Ag2Ga4As2Se3S (C2)

This crystal was modelled from AgGa2AsSe2 (I-4m2; itself a constructed crystal) by replacing 25% of the Se by S in an ordered pattern.

The geometry is from PBEsol (VASP, 450 eV cutoff) under symmetry constraints. Single-point runs followed with the hybrid HSE06 (VASP). Values from the machine-learned potential PET-OMat-S follow a separate relaxation.

Computing times, on virtual CPUs of a shared Intel Xeon server
Method | k-points | One run
PBEsol (VASP) | 4×4×4 | 3.7 min on 1 CPU
HSE06 (VASP) | 3×3×3 | 11 min on 12 CPUs
PET-OMat-S | n/a | under 1 s on 1 CPU
One run is the wall time to compute the 12-atom cell from scratch, at fixed geometry with those k-points, plus any analysis of its bands, orbitals and charges, which differs between methods.

The formation energy's elemental references include the S8 molecule.

Property | PBEsol | HSE06 | PET-OMat-S
Band gap (eV) | 0.00 | 0.90 | n/a
Formation energy (eV/atom) | −0.371 | n/a | −0.400
Volume per atom (Å³) | 23.25 | n/a | 24.60
Bulk modulus (GPa) | 64 | n/a | 54
Shear modulus (GPa) | 24 | n/a | 23
Debye temperature from elasticity (K) | 248 | n/a | 243

It has no band gap in PBEsol.

At 0 K, PBEsol finds no imaginary vibration at the zone centre.

data_Ag2Ga4As2Se3S
_symmetry_space_group_name_H-M 'C2'
_symmetry_Int_Tables_number 5
_cell_length_a 5.594
_cell_length_b 17.831
_cell_length_c 5.595
_cell_angle_alpha 90
_cell_angle_beta 90.53
_cell_angle_gamma 90
loop_
_atom_site_label
_atom_site_fract_x
_atom_site_fract_y
_atom_site_fract_z
Ga1 0.2497 0.0783 0.7472
Ga2 0.2474 0.9191 0.2461
As1 0 0.4987 0
As2 0 0.9976 0.5
S1 0 0.8462 0
Se1 0 0.3383 0.5
Se2 0 0.158 0
Se3 0 0.6591 0.5
Ag1 0.2671 0.2537 0.2304

Ag has 1 S at 2.47 and 3 Se at 2.60 to 2.61 Å.